Relaxed point defects in Ta5Ru6Rh (Immm)

Each is one defect in a periodic cell, named by the atoms that it adds and removes. Nearby atoms may have rearranged, and its site needn't be the most stable one. Unless it was free, the lattice is the bulk crystal's, which may come from another functional.

Cr in place of one Ru atom (CrRh5Ru29Ta25), relaxed in r2SCAN:
60
Lattice="6.3793 3.4271 -6.3534 6.3793 3.4271 6.3534 -4.2529 -13.7083 0" pbc="T T T"
Ta 4.267 -6.882 -4.562
Ta 4.253 0.014 -4.571
Cr 2.126 -8.584 -4.24
Ru 2.119 -5.089 -4.221
Ru 6.371 -1.851 -4.215
Ru 6.386 1.894 -4.217
Ta 4.245 -3.459 -4.047
Ta 2.122 -6.909 -2.302
Ta 6.38 -6.866 -2.299
Ta 2.136 -0.003 -2.302
Ta 6.381 0.018 -2.316
Ru 4.257 -1.586 -2.155
Ru -0.007 -8.463 -2.132
Ru 4.257 -8.473 -2.127
Ru 4.239 -5.283 -2.141
Ru 4.268 1.596 -2.137
Ru 8.504 1.6 -2.135
Ta 2.123 -10.277 -1.801
Ta 2.132 -3.434 -1.774
Ta 6.368 -3.424 -1.793
Ru -2.071 -12.211 -0.021
Rh 0.005 -10.274 0.001
Ru -2.151 -8.362 -0.002
Ru 2.121 -8.364 0.021
Ta -0.009 -6.871 0.005
Ta 4.246 -6.884 0.005
Ta 8.508 -6.74 0.031
Ru 2.12 -5.366 -0.002
Ru 6.335 -5.349 -0.023
Rh 8.507 -3.504 -0.049
Rh 0.004 -3.421 0.012
Rh 4.226 -3.408 -0.016
Ru 2.094 -1.477 0.004
Ru 6.405 -1.511 -0.007
Ta 4.271 -0.051 -0.001
Ta 8.501 0.009 0.006
Ru 6.372 1.494 0.002
Ru 10.635 1.493 0.01
Rh 8.525 3.43 0.028
Ru 10.668 5.376 0.009
Ta 2.12 -3.423 1.778
Ta 6.354 -3.447 1.791
Ta 6.397 3.416 1.782
Ru -0.002 -8.453 2.143
Ru 4.268 -8.43 2.149
Ru 4.24 -5.261 2.132
Ru 4.27 1.587 2.136
Ru 4.243 -1.58 2.156
Ru 8.505 1.566 2.156
Ta 2.121 -6.85 2.307
Ta 6.406 -6.804 2.292
Ta 2.106 0.049 2.289
Ta 6.387 -0.014 2.319
Ta 4.247 -3.422 4.054
Ru 2.127 -8.696 4.196
Ru 2.123 -4.999 4.206
Ru 6.377 -1.846 4.219
Ru 6.382 1.86 4.232
Ta 4.252 -6.852 4.56
Ta 4.262 0.001 4.577

Cr in place of one Rh atom (CrRh4Ru30Ta25, net moment 3.2 μB), relaxed in r2SCAN:
60
Lattice="6.3793 3.4271 -6.3534 6.3793 3.4271 6.3534 -4.2529 -13.7083 0" pbc="T T T"
Ta 4.253 -6.852 -4.567
Ta 4.363 -0.009 -4.538
Ru 2.12 -8.701 -4.231
Ru 2.139 -4.991 -4.203
Ru 6.398 -1.855 -4.195
Ru 6.396 1.857 -4.191
Ta 4.252 -3.399 -4.038
Ta 2.135 -6.878 -2.312
Ta 6.353 -6.863 -2.288
Ta 2.131 0.002 -2.278
Ta 6.414 0.013 -2.289
Ru -0.011 -8.422 -2.154
Ru 4.244 1.575 -2.16
Ru 4.243 -8.528 -2.115
Ru 4.249 -5.285 -2.148
Ru 4.268 -1.576 -2.119
Ru 8.524 1.678 -2.115
Ta 2.024 -10.268 -1.812
Ta 2.134 -3.424 -1.782
Ta 6.384 -3.425 -1.766
Ru -2.173 -12.212 0.002
Rh -0.015 -10.286 0.001
Ru 2.129 -8.373 0.001
Ru -2.127 -8.338 0.002
Ta 0.004 -6.851 0.002
Ta 4.245 -6.853 0.001
Ru 2.137 -5.365 0.001
Ru 6.393 -5.382 0.001
Rh 0.021 -3.418 0.001
Rh 4.255 -3.434 0.002
Rh 8.512 -3.416 0.002
Ru 2.182 -1.492 0.002
Ru 6.374 -1.468 0.002
Ta -0.015 -0.072 0.001
Ta 8.522 0.003 0.002
Ta 4.277 0.078 0.001
Ru 6.423 1.547 0.002
Ru 10.637 1.524 0.001
Cr 8.51 3.429 0.002
Ru 10.597 5.312 0.001
Ta 2.025 -10.268 1.815
Ta 2.134 -3.424 1.785
Ta 6.384 -3.425 1.769
Ru 4.243 -8.528 2.117
Ru 4.268 -1.576 2.122
Ru 8.524 1.678 2.118
Ru -0.011 -8.422 2.158
Ru 4.249 -5.285 2.15
Ru 4.244 1.575 2.163
Ta 2.135 -6.878 2.315
Ta 6.353 -6.863 2.291
Ta 2.131 0.002 2.281
Ta 6.414 0.013 2.292
Ta 4.252 -3.399 4.041
Ru 2.12 -8.7 4.234
Ru 2.139 -4.991 4.206
Ru 6.399 -1.855 4.198
Ru 6.397 1.858 4.194
Ta 4.363 -0.008 4.541
Ta 4.254 -6.853 4.571

Ni in place of one Ta atom (NiRh5Ru30Ta24), relaxed in r2SCAN:
60
Lattice="6.3793 3.4271 -6.3534 6.3793 3.4271 6.3534 -4.2529 -13.7083 0" pbc="T T T"
Ni 6.384 3.429 -6.259
Ta 4.343 -6.822 -4.527
Ta 4.171 -0.028 -4.527
Ru 2.143 -8.456 -4.256
Ru 6.371 1.608 -4.256
Ru 2.141 -5.006 -4.208
Ru 6.373 -1.845 -4.208
Ta 4.257 -3.425 -4.021
Ta 2.165 -6.849 -2.271
Ta 6.349 -0.001 -2.272
Ru 4.272 -8.454 -2.155
Ru 0.044 -8.444 -2.158
Ta 6.55 -6.853 -2.165
Ta 1.964 0.003 -2.165
Ru 4.242 1.605 -2.154
Ru 8.47 1.593 -2.158
Ru 4.32 -5.301 -2.122
Ru 4.194 -1.548 -2.122
Ta 2.132 -3.461 -1.771
Ta 6.382 -3.388 -1.771
Ta 6.384 3.429 -1.815
Ru -2.217 -12.125 -0.002
Rh 0.012 -10.284 -0.007
Ru 2.154 -8.369 0.009
Ru -2.117 -8.329 -0.004
Ta 0.012 -6.87 0.012
Ta 4.336 -6.934 0.014
Ru 2.194 -5.406 0.005
Ru 6.45 -5.306 -0.004
Rh 0.031 -3.519 -0.045
Rh 4.258 -3.425 -0.006
Rh 8.483 -3.33 -0.046
Ru 2.064 -1.544 -0.004
Ru 6.32 -1.444 0.004
Ta 8.503 0.019 0.012
Ta 4.178 0.086 0.013
Ru 6.361 1.519 0.009
Ru 10.632 1.48 -0.004
Rh 8.502 3.434 -0.007
Ru 10.731 5.276 -0.002
Ta 2.159 -3.461 1.769
Ta 6.355 -3.388 1.769
Ta 6.383 3.429 1.824
Ru 4.327 -5.307 2.128
Ru 4.187 -1.542 2.128
Ru 4.284 -8.458 2.157
Ru 0.038 -8.445 2.161
Ta 6.617 -6.849 2.153
Ta 1.897 0 2.153
Ru 4.23 1.609 2.157
Ru 8.477 1.596 2.161
Ta 2.164 -6.854 2.31
Ta 6.35 0.005 2.309
Ta 4.257 -3.425 4.032
Ru 2.137 -8.557 4.25
Ru 2.14 -4.968 4.2
Ru 6.374 -1.881 4.2
Ru 6.377 1.707 4.25
Ta 4.333 -6.827 4.52
Ta 4.179 -0.023 4.52

Ni in place of one Ru atom (NiRh5Ru29Ta25), relaxed in r2SCAN:
60
Lattice="6.3793 3.4271 -6.3534 6.3793 3.4271 6.3534 -4.2529 -13.7083 0" pbc="T T T"
Ta 4.239 -6.845 -4.568
Ta 4.271 -0.007 -4.569
Ru 2.128 -8.699 -4.217
Ru 2.132 -5.009 -4.206
Ru 6.385 -1.849 -4.218
Ru 6.384 1.846 -4.205
Ta 4.255 -3.424 -4.04
Ta 2.128 -6.866 -2.3
Ta 6.382 -6.852 -2.3
Ta 2.136 0.002 -2.3
Ta 6.385 0.007 -2.309
Ru 0 -8.43 -2.157
Ru 4.257 -8.434 -2.157
Ru 4.252 -5.275 -2.124
Ru 4.263 -1.582 -2.142
Ru 4.26 1.603 -2.133
Ru 8.513 1.599 -2.139
Ta 2.13 -10.252 -1.765
Ta 2.13 -3.431 -1.772
Ta 6.389 -3.424 -1.769
Ta -4.245 -13.692 0.002
Ru -2.116 -12.191 0.002
Rh 0.04 -10.217 -0.001
Ru -2.123 -8.352 0.001
Ni 2.12 -8.36 0.006
Ta 0.028 -6.909 0.001
Ta 4.225 -6.927 0.002
Ru 2.132 -5.409 0
Ru 6.34 -5.381 0.002
Rh 0.017 -3.43 0.001
Rh 4.252 -3.428 0.001
Rh 8.499 -3.43 0.001
Ru 2.135 -1.484 0.002
Ru 6.388 -1.482 0.002
Ta 4.263 0.01 0.002
Ta 8.508 0.021 0.002
Ru 6.389 1.515 0
Ru 10.67 1.492 0.002
Rh 8.47 3.483 0
Ru 10.635 5.348 0.001
Ta 2.13 -10.254 1.769
Ta 2.129 -3.432 1.774
Ta 6.389 -3.424 1.772
Ru 4.251 -5.276 2.127
Ru 4.262 -1.582 2.145
Ru 4.26 1.604 2.135
Ru 8.514 1.6 2.141
Ru 0.002 -8.433 2.159
Ru 4.256 -8.437 2.16
Ta 2.128 -6.865 2.304
Ta 6.382 -6.853 2.304
Ta 2.136 0.002 2.304
Ta 6.385 0.008 2.312
Ta 4.254 -3.424 4.042
Ru 2.128 -8.698 4.221
Ru 2.132 -5.01 4.209
Ru 6.385 -1.847 4.221
Ru 6.384 1.847 4.208
Ta 4.241 -6.846 4.571
Ta 4.268 -0.007 4.571

Ni in place of one Rh atom (NiRh4Ru30Ta25), relaxed in r2SCAN:
60
Lattice="6.3793 3.4271 -6.3534 6.3793 3.4271 6.3534 -4.2529 -13.7083 0" pbc="T T T"
Ta 4.244 -6.856 -4.57
Ta 4.286 -0.006 -4.572
Ru 2.116 -8.715 -4.217
Ru 2.131 -4.988 -4.206
Ru 6.39 -1.842 -4.204
Ru 6.388 1.839 -4.196
Ta 4.252 -3.411 -4.039
Ta 2.128 -6.871 -2.315
Ta 6.358 -6.867 -2.295
Ta 2.126 0 -2.28
Ta 6.401 0.013 -2.295
Ru 4.244 1.588 -2.157
Ru 4.242 -8.524 -2.108
Ru -0.011 -8.44 -2.149
Ru 4.248 -5.293 -2.147
Ru 4.263 -1.566 -2.136
Ru 8.517 1.67 -2.108
Ta 2.094 -10.275 -1.782
Ta 2.135 -3.425 -1.784
Ta 6.379 -3.427 -1.772
Ru -2.159 -12.217 0
Rh -0.029 -10.289 0
Ru 2.115 -8.376 0
Ru -2.133 -8.34 0
Ta 0 -6.854 0
Ta 4.24 -6.877 0
Ru 2.133 -5.369 0
Ru 6.379 -5.377 0
Rh 0.029 -3.419 0
Rh 4.253 -3.432 0
Rh 8.506 -3.422 0
Ru 2.159 -1.491 0
Ru 6.379 -1.477 0
Ta 8.518 0.023 0
Ta 4.27 0.05 0
Ru 6.401 1.534 0
Ru 10.643 1.521 0
Ni 8.506 3.427 0
Ru 10.61 5.321 0
Ta 12.741 6.804 0
Ta 2.094 -10.275 1.782
Ta 2.135 -3.425 1.784
Ta 6.379 -3.427 1.772
Ru 4.242 -8.524 2.108
Ru -0.011 -8.44 2.149
Ru 4.248 -5.293 2.147
Ru 4.263 -1.566 2.136
Ru 8.517 1.67 2.108
Ru 4.244 1.588 2.157
Ta 2.128 -6.871 2.315
Ta 6.358 -6.867 2.295
Ta 2.126 0 2.28
Ta 6.401 0.013 2.295
Ta 4.252 -3.411 4.039
Ru 2.116 -8.715 4.217
Ru 2.131 -4.988 4.206
Ru 6.39 -1.842 4.204
Ru 6.388 1.839 4.196
Ta 4.244 -6.856 4.57
Ta 4.286 -0.006 4.572

Co in place of one Ta atom (CoRh5Ru30Ta24, net moment 2.3 μB), relaxed in r2SCAN:
60
Lattice="6.3793 3.4271 -6.3534 6.3793 3.4271 6.3534 -4.2529 -13.7083 0" pbc="T T T"
Ta 4.308 -6.837 -4.535
Ta 4.198 -0.018 -4.535
Ru 2.127 -8.562 -4.228
Ru 2.133 -4.986 -4.206
Ru 6.373 -1.868 -4.206
Ru 6.379 1.707 -4.228
Ta 4.253 -3.427 -4.029
Ta 2.148 -6.857 -2.301
Ta 6.357 0.003 -2.301
Ru 0.022 -8.459 -2.151
Ru 4.27 -8.461 -2.151
Ta 6.524 -6.857 -2.181
Ta 1.981 0.003 -2.181
Ru 4.235 1.607 -2.151
Ru 8.484 1.605 -2.151
Ru 4.301 -5.303 -2.13
Ru 4.205 -1.551 -2.13
Ta 2.134 -3.452 -1.771
Ta 6.371 -3.402 -1.771
Ta 6.379 3.427 -1.809
Ru -2.211 -12.15 0
Rh -0.008 -10.289 0
Ru 2.142 -8.37 0
Ru -2.129 -8.335 0
Ta 0.006 -6.877 0
Ta 4.307 -6.922 0
Ru 2.174 -5.4 0
Ru 6.436 -5.319 0
Rh 0.017 -3.492 0
Rh 4.253 -3.427 0
Rh 8.488 -3.362 0
Ru 2.07 -1.536 0
Ru 6.332 -1.455 0
Co 0 0 0
Ta 8.5 0.023 0
Ta 4.198 0.068 0
Ru 6.364 1.516 0
Ru 10.635 1.481 0
Rh 8.513 3.434 0
Ru 10.716 5.296 0
Ta 2.134 -3.452 1.771
Ta 6.371 -3.402 1.771
Ta 6.379 3.427 1.809
Ru 4.301 -5.303 2.13
Ru 4.205 -1.551 2.13
Ru 0.022 -8.459 2.151
Ru 4.27 -8.461 2.151
Ta 6.524 -6.857 2.181
Ta 1.981 0.003 2.181
Ru 4.235 1.607 2.151
Ru 8.484 1.605 2.151
Ta 2.148 -6.857 2.301
Ta 6.357 0.003 2.301
Ta 4.253 -3.427 4.029
Ru 2.127 -8.562 4.228
Ru 2.133 -4.986 4.206
Ru 6.373 -1.868 4.206
Ru 6.379 1.707 4.228
Ta 4.308 -6.837 4.535
Ta 4.198 -0.018 4.535

Co in place of one Ru atom (CoRh5Ru29Ta25, net moment 1.1 μB), relaxed in r2SCAN:
60
Lattice="6.3793 3.4271 -6.3534 6.3793 3.4271 6.3534 -4.2529 -13.7083 0" pbc="T T T"
Ta 4.244 -6.846 -4.566
Ta 4.266 -0.005 -4.569
Ru 2.13 -8.69 -4.215
Ru 2.129 -5.015 -4.205
Ru 6.38 -1.846 -4.215
Ru 6.387 1.846 -4.207
Ta 4.253 -3.425 -4.041
Ta 2.128 -6.866 -2.287
Ta 6.384 -6.852 -2.3
Ta 2.136 0.002 -2.301
Ta 6.386 0.008 -2.307
Ru 0 -8.432 -2.151
Ru 4.262 -8.433 -2.155
Ru 4.253 -5.275 -2.128
Ru 4.26 -1.581 -2.142
Ru 4.262 1.603 -2.133
Ru 8.514 1.599 -2.137
Ta 2.131 -10.249 -1.768
Ta 2.13 -3.432 -1.773
Ta 6.385 -3.427 -1.772
Ta -4.246 -13.689 0.001
Ru -2.113 -12.192 0.001
Rh 0.048 -10.227 0
Ru -2.122 -8.353 0.002
Co 2.115 -8.358 0.001
Ta 0.027 -6.899 0.002
Ta 4.225 -6.929 0.002
Ru 2.135 -5.406 0.002
Ru 6.345 -5.378 0.001
Rh 0.017 -3.432 0.002
Rh 4.246 -3.427 0
Rh 8.499 -3.429 0.003
Ru 2.131 -1.484 0.001
Ru 6.384 -1.487 0.002
Ta 4.263 0.009 0.002
Ta 8.51 0.01 0.001
Ru 6.392 1.511 0.001
Ru 10.66 1.493 0.001
Rh 8.464 3.481 0.001
Ru 10.643 5.35 0.002
Ta 2.132 -10.248 1.77
Ta 2.129 -3.432 1.775
Ta 6.387 -3.427 1.775
Ru 4.253 -5.274 2.131
Ru 4.26 -1.583 2.145
Ru 4.262 1.604 2.135
Ru 8.513 1.598 2.14
Ru 0 -8.433 2.154
Ru 4.261 -8.434 2.158
Ta 2.128 -6.867 2.29
Ta 6.384 -6.852 2.303
Ta 2.136 0.002 2.304
Ta 6.385 0.007 2.31
Ta 4.252 -3.425 4.044
Ru 2.13 -8.689 4.218
Ru 2.129 -5.015 4.208
Ru 6.38 -1.847 4.218
Ru 6.387 1.845 4.21
Ta 4.247 -6.846 4.569
Ta 4.266 -0.005 4.572

Co in place of one Rh atom (CoRh4Ru30Ta25, net moment 1.9 μB), relaxed in r2SCAN:
60
Lattice="6.3793 3.4271 -6.3534 6.3793 3.4271 6.3534 -4.2529 -13.7083 0" pbc="T T T"
Ta 4.249 -6.853 -4.566
Ta 4.308 -0.003 -4.576
Ru 2.124 -8.709 -4.213
Ru 2.135 -4.981 -4.203
Ru 6.396 -1.843 -4.201
Ru 6.398 1.848 -4.192
Ta 4.256 -3.408 -4.038
Ta 2.132 -6.869 -2.313
Ta 6.364 -6.863 -2.294
Ta 2.131 0.002 -2.287
Ta 6.403 0.014 -2.294
Ru 4.243 1.583 -2.159
Ru 4.247 -8.528 -2.089
Ru -0.008 -8.433 -2.148
Ru 4.253 -5.294 -2.147
Ru 4.264 -1.568 -2.136
Ru 8.52 1.678 -2.089
Ta 2.08 -10.274 -1.773
Ta 2.138 -3.423 -1.784
Ta 6.384 -3.425 -1.771
Ru -2.155 -12.214 0.001
Rh -0.025 -10.286 0.002
Ru 2.112 -8.361 0.002
Ru -2.129 -8.341 0.001
Ta 4.247 -6.866 0.001
Ta 0.004 -6.85 0.002
Ru 2.139 -5.362 0.001
Ru 6.386 -5.372 0.001
Rh 0.032 -3.418 0.002
Rh 4.252 -3.43 0.002
Rh 8.516 -3.419 0.002
Ru 2.163 -1.49 0.001
Ru 6.379 -1.478 0.001
Ta -0.007 -0.039 0.001
Ta 4.268 0.046 0.001
Ta 8.52 0.015 0.001
Ru 6.391 1.522 0.001
Ru 10.653 1.512 0.002
Co 8.51 3.43 0.001
Ru 10.629 5.336 0.002
Ta 2.08 -10.274 1.777
Ta 2.138 -3.423 1.786
Ta 6.383 -3.425 1.774
Ru 4.247 -8.526 2.092
Ru 4.263 -1.568 2.139
Ru 8.519 1.676 2.093
Ru -0.009 -8.434 2.151
Ru 4.253 -5.295 2.15
Ru 4.242 1.584 2.162
Ta 2.131 -6.869 2.316
Ta 6.364 -6.863 2.296
Ta 2.131 0.002 2.29
Ta 6.402 0.014 2.297
Ta 4.256 -3.408 4.041
Ru 2.124 -8.709 4.216
Ru 2.135 -4.982 4.206
Ru 6.396 -1.844 4.204
Ru 6.398 1.849 4.195
Ta 4.25 -6.854 4.569
Ta 4.309 -0.003 4.58

Mo in place of one Ta atom (MoRh5Ru30Ta24), relaxed in r2SCAN:
60
Lattice="6.3793 3.4271 -6.3534 6.3793 3.4271 6.3534 -4.2529 -13.7083 0" pbc="T T T"
Ta 4.246 -6.853 -4.574
Ta 4.265 0.009 -4.576
Ru 2.13 -8.728 -4.196
Ru 2.133 -5.003 -4.212
Ru 6.383 -1.849 -4.208
Ru 6.381 1.878 -4.212
Ta 4.256 -3.429 -4.047
Ta 2.133 -6.85 -2.314
Ta 6.377 -6.853 -2.304
Ta 2.137 0.001 -2.299
Ta 6.382 0.009 -2.32
Ru 0.005 -8.446 -2.138
Ru 4.261 -8.443 -2.142
Ru 4.261 -5.26 -2.131
Ru 4.252 -1.59 -2.143
Ru 4.257 1.593 -2.132
Ru 8.503 1.595 -2.143
Ta 2.123 -3.422 -1.773
Ta 6.392 -3.427 -1.778
Ta 6.386 3.425 -1.778
Ru -2.119 -12.228 0.001
Rh -0.007 -10.277 0.001
Ru 2.128 -8.351 0.001
Ru -2.128 -8.344 0.002
Ta 0.008 -6.851 0.002
Ta 4.257 -6.873 0.002
Mo 8.509 -6.795 0.002
Ru 2.142 -5.36 0.001
Ru 6.387 -5.366 0.001
Rh 0.004 -3.43 0.001
Rh 4.254 -3.415 0.001
Rh 8.519 -3.442 0.001
Ru 2.081 -1.476 0.001
Ru 6.394 -1.498 0.002
Ta 4.261 -0.034 0.002
Ta 8.503 0.019 0.002
Ru 6.366 1.495 0.001
Ru 10.64 1.499 0.001
Rh 8.519 3.433 0.001
Ru 10.679 5.38 0.001
Ta 2.122 -3.422 1.776
Ta 6.393 -3.427 1.781
Ta 6.386 3.425 1.78
Ru 0.005 -8.447 2.141
Ru 4.261 -8.444 2.145
Ru 4.261 -5.259 2.134
Ru 4.252 -1.591 2.146
Ru 4.258 1.594 2.134
Ru 8.503 1.596 2.145
Ta 2.133 -6.851 2.317
Ta 6.377 -6.853 2.308
Ta 2.137 0.001 2.303
Ta 6.382 0.009 2.323
Ta 4.256 -3.429 4.05
Ru 2.13 -8.727 4.198
Ru 2.133 -5.004 4.216
Ru 6.383 -1.849 4.212
Ru 6.381 1.877 4.215
Ta 4.247 -6.852 4.577
Ta 4.265 0.008 4.579

Mo in place of one Ru atom (MoRh5Ru29Ta25), relaxed in r2SCAN:
60
Lattice="6.3793 3.4271 -6.3534 6.3793 3.4271 6.3534 -4.2529 -13.7083 0" pbc="T T T"
Ta 2.132 -10.246 -6.342
Ta 4.31 -6.869 -4.567
Ta 4.258 0.006 -4.57
Mo 2.127 -8.566 -4.256
Ru 2.115 -5.12 -4.222
Ru 6.366 -1.847 -4.214
Ru 6.389 1.89 -4.205
Ta 4.241 -3.455 -4.043
Ta 2.12 -6.878 -2.261
Ta 6.381 -6.869 -2.294
Ta 2.137 -0.005 -2.309
Ta 6.376 0.02 -2.314
Ru -0.02 -8.455 -2.114
Ru 4.272 -8.466 -2.105
Ru 4.24 -5.281 -2.149
Ru 4.252 -1.586 -2.148
Ru 4.266 1.599 -2.144
Ru 8.508 1.597 -2.127
Ta 2.126 -10.279 -1.784
Ta 2.132 -3.435 -1.78
Ta 6.372 -3.422 -1.798
Rh 8.504 -3.459 -0.121
Ru -2.087 -12.211 -0.037
Rh 0.01 -10.279 -0.002
Ru -2.147 -8.359 0.003
Ru 2.127 -8.357 0.027
Ta -0.012 -6.868 0.015
Ta 4.249 -6.851 0.012
Ru 2.11 -5.356 0.008
Ru 6.354 -5.352 -0.041
Rh 0.001 -3.417 0.019
Rh 4.231 -3.422 -0.026
Ru 2.123 -1.486 0.001
Ru 6.386 -1.504 -0.011
Ta 4.268 -0.014 -0.003
Ta 8.501 -0.012 0.013
Ru 6.387 1.495 0.003
Ru 10.629 1.491 0.011
Rh 8.521 3.428 0.021
Ru 10.644 5.369 0.016
Ta 2.119 -3.417 1.782
Ta 6.316 -3.434 1.782
Ta 6.389 3.416 1.781
Ru 0.002 -8.447 2.145
Ru 4.26 -8.442 2.14
Ru 4.238 -5.258 2.14
Ru 4.249 -1.585 2.147
Ru 4.274 1.579 2.144
Ru 8.507 1.563 2.153
Ta 2.121 -6.853 2.32
Ta 6.379 -6.825 2.301
Ta 2.132 0.027 2.3
Ta 6.392 -0.024 2.313
Ta 4.249 -3.417 4.063
Ru 2.13 -8.714 4.198
Ru 2.121 -4.972 4.194
Ru 6.372 -1.837 4.222
Ru 6.386 1.844 4.217
Ta 4.244 -6.851 4.561
Ta 4.266 0 4.582

Mo in place of one Rh atom (MoRh4Ru30Ta25), relaxed in r2SCAN:
60
Lattice="6.3793 3.4271 -6.3534 6.3793 3.4271 6.3534 -4.2529 -13.7083 0" pbc="T T T"
Ta 4.274 -6.849 -4.568
Ta 4.244 0.003 -4.585
Ru 2.143 -8.66 -4.214
Ru 2.127 -5.026 -4.213
Ru 6.386 -1.846 -4.214
Ru 6.397 1.847 -4.216
Ta 4.259 -3.435 -4.057
Ta 2.129 -6.841 -2.293
Ta 6.413 -6.842 -2.312
Ta 2.13 0.002 -2.346
Ta 6.353 -0.008 -2.313
Ru 0.002 -8.43 -2.136
Ru 4.265 -8.379 -2.137
Ru 4.261 -5.248 -2.137
Ru 4.244 -1.617 -2.136
Ru 8.501 1.529 -2.137
Ru 4.241 1.581 -2.135
Ta 2.113 -3.426 -1.782
Ta 6.385 -3.424 -1.784
Ta 6.395 3.427 -1.767
Ta -4.226 -13.686 0.003
Ru -2.117 -12.21 0.002
Rh 0.007 -10.275 0.002
Ru -2.125 -8.353 0.002
Ru 2.134 -8.32 0
Ta 0.004 -6.851 0.002
Ta 4.275 -6.835 0.001
Ru 2.135 -5.35 0.002
Ru 6.397 -5.348 0.002
Rh 0.004 -3.43 0.001
Rh 4.261 -3.434 0.003
Rh 8.508 -3.415 0.002
Ru 2.124 -1.494 0.002
Ru 6.37 -1.501 0.002
Ta 4.234 -0.018 0.002
Ta 8.493 -0.015 0.002
Ru 6.365 1.469 0.001
Ru 10.633 1.472 0
Mo 8.51 3.43 0
Ru 10.653 5.388 0.001
Ta 2.115 -3.427 1.785
Ta 6.383 -3.424 1.787
Ta 6.394 3.427 1.77
Ru 0.002 -8.43 2.138
Ru 4.265 -8.381 2.139
Ru 4.261 -5.25 2.141
Ru 4.244 -1.616 2.139
Ru 8.502 1.532 2.139
Ru 4.241 1.582 2.138
Ta 2.129 -6.841 2.296
Ta 6.413 -6.843 2.316
Ta 6.354 -0.006 2.317
Ta 2.129 0.002 2.351
Ta 4.259 -3.435 4.06
Ru 2.143 -8.66 4.217
Ru 2.127 -5.027 4.216
Ru 6.387 -1.847 4.217
Ru 6.399 1.851 4.219
Ta 4.275 -6.85 4.571
Ta 4.245 0.004 4.586

Re in place of one Ta atom (ReRh5Ru30Ta24, net moment 0.9 μB), relaxed in r2SCAN:
60
Lattice="6.3793 3.4271 -6.3534 6.3793 3.4271 6.3534 -4.2529 -13.7083 0" pbc="T T T"
Ta 4.208 -6.808 -4.584
Ta 4.271 0 -4.555
Ru 2.162 -8.682 -4.212
Ru 2.092 -4.972 -4.211
Ru 6.365 -1.885 -4.192
Ru 6.396 1.835 -4.202
Ta 4.245 -3.428 -4.039
Ta 2.121 -6.82 -2.296
Ta 2.138 -0.002 -2.264
Ru 0.02 -8.411 -2.152
Ru 4.266 -8.298 -2.213
Ta 6.44 -6.824 -2.226
Ta 6.328 -0.015 -2.246
Ru 8.487 1.458 -2.211
Ru 4.263 -5.274 -2.148
Ru 4.233 -1.566 -2.106
Ru 4.245 1.56 -2.101
Ta 6.583 3.437 -1.894
Ta 2.113 -3.439 -1.791
Ta 6.365 -3.434 -1.784
Rh 0.017 -10.246 -0.136
Rh 4.276 -3.457 -0.121
Ru -2.123 -12.174 -0.011
Ru 2.135 -8.357 -0.026
Ru -2.146 -8.32 0
Ta 0.005 -6.851 0.015
Ta 4.282 -6.886 0.016
Ru 2.145 -5.383 -0.012
Ru 6.414 -5.368 0.012
Rh 0.002 -3.448 0.026
Rh 8.498 -3.4 0.004
Ru 2.129 -1.535 -0.013
Ru 6.34 -1.49 0.014
Ta 8.475 0.051 0.012
Ru 6.331 1.526 0.001
Ru 10.628 1.51 0.002
Rh 8.551 3.431 0.034
Ru 10.673 5.344 0.013
Ta 0.076 -0.011 0.086
Ta 4.185 0.006 0.176
Ta 2.016 -3.47 1.777
Ta 6.445 -3.443 1.786
Ta 6.467 3.45 1.787
Ru 0.021 -8.495 2.129
Ru 4.264 -5.226 2.13
Ru 4.212 -1.882 2.091
Ru 4.241 1.899 2.092
Ru 4.277 -8.419 2.155
Ru 8.481 1.567 2.155
Ta 2.143 -6.86 2.308
Ta 6.423 -6.857 2.34
Ta 6.28 0.017 2.321
Re 2.327 0.007 2.395
Ta 4.249 -3.459 4.092
Ru 2.16 -8.662 4.232
Ru 2.108 -5.044 4.229
Ru 6.348 -1.83 4.212
Ru 6.376 1.818 4.232
Ta 4.064 0 4.394
Ta 4.289 -6.83 4.572

Re in place of one Ru atom (ReRh5Ru29Ta25), relaxed in r2SCAN:
60
Lattice="6.3793 3.4271 -6.3534 6.3793 3.4271 6.3534 -4.2529 -13.7083 0" pbc="T T T"
Ta 6.385 3.428 -6.344
Ta 4.292 -6.872 -4.568
Ta 4.262 0.004 -4.573
Re 2.128 -8.596 -4.252
Ru 2.119 -5.088 -4.221
Ru 6.369 -1.852 -4.213
Ru 6.384 1.887 -4.194
Ta 4.242 -3.447 -4.045
Ta 2.122 -6.868 -2.269
Ta 6.384 -6.863 -2.296
Ta 2.135 -0.003 -2.311
Ta 6.376 0.01 -2.313
Ru -0.011 -8.449 -2.129
Ru 4.264 -8.449 -2.119
Ru 4.245 -5.277 -2.149
Ru 4.252 -1.587 -2.145
Ru 4.259 1.596 -2.143
Ru 8.506 1.589 -2.133
Ta 2.128 -10.271 -1.787
Ta 2.127 -3.433 -1.778
Ta 6.372 -3.422 -1.79
Rh 8.506 -3.456 -0.082
Ru -2.108 -12.212 -0.027
Rh 0.008 -10.279 -0.006
Ru -2.141 -8.358 0
Ru 2.132 -8.352 0.018
Ta -0.01 -6.871 0.012
Ta 4.25 -6.836 0.012
Ru 2.109 -5.354 0.011
Ru 6.375 -5.355 -0.029
Rh -0.001 -3.418 0.015
Rh 4.238 -3.427 -0.02
Ru 2.134 -1.489 0.001
Ru 6.382 -1.501 -0.007
Ta 4.265 -0.003 -0.001
Ta 8.501 -0.01 0.012
Ru 6.387 1.496 0
Ru 10.631 1.491 0.007
Rh 8.516 3.426 0.009
Ru 10.626 5.367 0.006
Ta 2.113 -3.42 1.783
Ta 6.338 -3.438 1.784
Ta 6.387 3.421 1.78
Ru 0.002 -8.448 2.146
Ru 4.255 -8.44 2.139
Ru 4.242 -5.257 2.144
Ru 4.253 -1.589 2.145
Ru 4.266 1.583 2.143
Ru 8.508 1.572 2.15
Ta 2.122 -6.856 2.317
Ta 6.378 -6.834 2.3
Ta 2.133 0.019 2.304
Ta 6.389 -0.019 2.312
Ta 4.247 -3.419 4.06
Ru 2.13 -8.705 4.208
Ru 2.122 -4.989 4.203
Ru 6.375 -1.843 4.22
Ru 6.385 1.847 4.207
Ta 4.249 -6.852 4.564
Ta 4.262 -0.002 4.579
